Relaxed structures: Pnnm Ti2Se(100) on Cmcm TiSi2(010)

1 cell of Ti2Se(100) on 4 of TiSi2(010), with [001] along [100]; the film is strained by +2.7% and −1.6% in the plane and −0.3% along its normal. The learned potential PET-MAD placed the film on the substrate, for up to three pairs of terminations. DFT then relaxed up to 6 Å on each side of the interface, with the rest of the substrate held and the rest of the film rigid, and the same atoms of each slab alone.

The strained slab of Pnnm Ti2Se(100) alone (12 Se and 24 Ti atoms), relaxed in r2SCAN+rVV10:
36
Lattice="3.5224 0 0 0 14.2536 0 0 0 24" pbc="T T F"
Se 1.763 0.515 6.432
Ti 0.002 10.107 6.756
Ti 0.001 12.996 7.271
Ti 0.002 6.56 7.54
Ti 0.001 1.957 7.727
Ti 1.762 4.45 7.77
Se 1.763 8.519 7.761
Ti 1.763 11.16 8.427
Ti 1.763 14.198 9.078
Se 1.762 2.558 9.514
Ti 1.763 6.63 9.64
Ti 0.002 8.988 9.685
Ti 0.001 4.452 9.987
Ti 0.001 12.361 10.452
Ti 0.001 1.321 10.938
Se 1.763 10.495 10.885
Se 0.001 6.745 11.547
Se 1.763 13.896 11.706
Ti 1.763 8.435 12.335
Se 0 3.366 12.376
Ti 1.761 5.253 12.842
Ti 1.764 11.609 13.172
Ti 1.762 1.831 13.532
Ti 0.002 13.792 13.568
Se 0.003 9.719 13.712
Ti 0.002 7.119 14.21
Ti 0.001 4.069 14.833
Ti 0.001 11.595 15.412
Se 0.001 1.354 15.497
Ti 1.764 9.24 15.513
Ti 1.761 13.727 15.763
Ti 1.763 5.977 16.147
Ti 1.762 2.905 16.505
Se 0.001 7.838 16.801
Se 1.761 11.422 17.138
Se 0.002 4.481 17.476

The interface (12 Se, 32 Si and 40 Ti atoms), relaxed in r2SCAN+rVV10:
84
Lattice="3.5224 0 0 0 14.2536 0 0 0 38.4" pbc="T T F"
Ti 3.519 0.891 7.263
Ti 3.519 4.454 7.263
Ti 3.519 8.017 7.263
Ti 3.519 11.581 7.263
Si 1.758 2.673 7.446
Si 1.758 6.236 7.446
Si 1.758 9.8 7.446
Si 1.758 13.363 7.446
Si 1.76 0.889 9.175
Si 1.76 4.453 9.175
Si 1.76 8.016 9.175
Si 1.76 11.579 9.175
Ti 0.001 2.67 9.843
Ti 0.001 6.234 9.843
Ti 0.001 9.797 9.843
Ti 0.001 13.361 9.843
Si 0 0.891 11.796
Si 1.761 2.673 11.804
Si 0 4.454 11.796
Si 1.761 6.236 11.804
Si 0 8.018 11.796
Si 1.761 9.799 11.804
Si 0 11.581 11.796
Si 1.761 13.363 11.804
Ti 1.761 0.891 13.783
Ti 1.761 4.454 13.783
Ti 1.761 8.018 13.783
Ti 1.761 11.581 13.783
Si 0 2.667 14.318
Si 0 6.258 14.37
Si 0 9.806 14.396
Si 0 13.338 14.377
Si 0 0.868 15.926
Si 0 4.461 15.913
Si 0 8.058 15.99
Si 0 11.558 16.002
Ti 1.762 2.654 16.391
Ti 1.762 6.273 16.52
Ti 1.762 13.32 16.551
Ti 1.762 9.824 16.791
Si 1.762 0.929 18.425
Si 0.001 2.647 18.366
Si 1.762 4.356 18.369
Si 0.001 6.214 18.432
Si 0.001 13.419 18.568
Si 1.762 8.053 18.722
Si 1.762 11.679 18.844
Si 0.001 9.848 18.973
Ti 0.001 1.069 20.344
Ti 0.001 4.205 20.355
Ti 0 7.682 20.733
Se 1.762 5.88 20.802
Ti 0.002 12.134 20.857
Ti 1.762 9.929 21.043
Se 1.763 13.994 21.658
Ti 1.763 2.445 22.136
Ti 1.765 5.399 23.058
Se 1.764 8.129 23.068
Ti 1.764 12.065 23.37
Ti 0.002 0.143 23.497
Ti 0.003 9.941 23.612
Ti 0.003 3.59 24.281
Se 1.764 1.728 24.617
Ti 0.003 6.848 24.643
Se 0.003 12.237 25.243
Se 1.764 5.186 25.545
Se 0.002 8.865 26.109
Ti 1.765 13.934 26.068
Ti 1.762 10.752 26.575
Ti 1.765 2.855 26.905
Ti 0.003 5.038 27.301
Ti 1.764 7.33 27.264
Se 0.004 0.964 27.444
Ti 0.003 12.618 27.942
Ti 0.002 9.569 28.566
Ti 0.002 2.841 29.145
Ti 1.765 0.486 29.246
Se 0.002 6.854 29.23
Ti 1.762 4.973 29.496
Ti 1.765 11.476 29.88
Ti 1.764 8.404 30.237
Se 0.002 13.338 30.534
Se 1.763 2.667 30.871
Se 0.003 9.981 31.209

The interface (12 Se, 32 Si and 40 Ti atoms), relaxed in r2SCAN+rVV10:
84
Lattice="3.5224 0 0 0 14.2536 0 0 0 38.4" pbc="T T F"
Si 3.518 0.892 7.235
Si 3.518 4.456 7.235
Si 3.518 8.019 7.235
Si 3.518 11.583 7.235
Si 1.759 2.679 7.251
Si 1.759 6.242 7.251
Si 1.759 9.806 7.251
Si 1.759 13.369 7.251
Ti 1.759 0.892 9.265
Ti 1.759 4.455 9.265
Ti 1.759 8.019 9.265
Ti 1.759 11.582 9.265
Si 3.52 2.674 9.752
Si 3.52 6.238 9.752
Si 3.52 9.801 9.752
Si 3.52 13.365 9.752
Si 3.522 0.89 11.37
Si 3.522 4.454 11.37
Si 3.522 8.017 11.37
Si 3.522 11.581 11.37
Ti 1.761 2.673 11.989
Ti 1.761 6.236 11.989
Ti 1.761 9.799 11.989
Ti 1.761 13.363 11.989
Si 1.761 8.015 13.945
Si 1.761 0.889 13.954
Si 0 2.689 13.986
Si 1.761 4.477 13.986
Si 0 6.249 13.987
Si 0 9.791 13.971
Si 1.761 11.549 13.972
Si 0 13.336 13.976
Ti 3.522 0.883 15.94
Ti 3.522 8.027 15.869
Ti 3.522 4.515 15.991
Ti 3.522 11.512 15.958
Si 1.761 13.304 16.519
Si 1.761 2.692 16.583
Si 1.76 6.499 16.85
Si 1.76 9.566 16.808
Si 1.76 0.85 18.045
Si 1.76 4.506 18.076
Si 1.76 11.547 18.109
Ti 3.522 9.839 18.652
Ti 3.522 13.292 18.658
Ti 3.522 2.597 18.775
Ti 3.522 6.583 18.769
Si 1.76 8.261 19.675
Ti 1.76 0.426 20.472
Se 3.521 4.813 20.518
Ti 1.76 11.084 20.736
Ti 1.76 3.144 21.233
Ti 3.521 8.84 21.425
Ti 1.76 6.403 21.508
Se 3.521 13.026 21.468
Ti 3.521 1.402 22.297
Ti 3.521 4.369 23.039
Se 3.521 7.029 23.298
Ti 3.521 11.087 23.323
Ti 1.76 13.374 23.418
Ti 1.759 8.908 23.804
Ti 1.76 2.52 24.362
Se 3.521 0.627 24.699
Ti 1.76 5.744 24.73
Se 1.76 11.18 25.27
Se 3.521 4.076 25.577
Ti 3.522 12.848 26.143
Se 1.759 7.779 26.184
Ti 3.519 9.665 26.65
Ti 3.522 1.768 26.98
Ti 3.52 6.243 27.34
Ti 1.76 3.951 27.377
Se 1.761 14.131 27.52
Ti 1.76 11.532 28.018
Ti 1.759 8.482 28.641
Ti 1.759 1.755 29.22
Se 1.759 5.767 29.305
Ti 0 13.653 29.322
Ti 3.519 3.887 29.572
Ti 3.522 10.39 29.956
Ti 3.52 7.318 30.313
Se 1.759 12.251 30.609
Se 3.52 1.581 30.946
Se 1.76 8.895 31.285
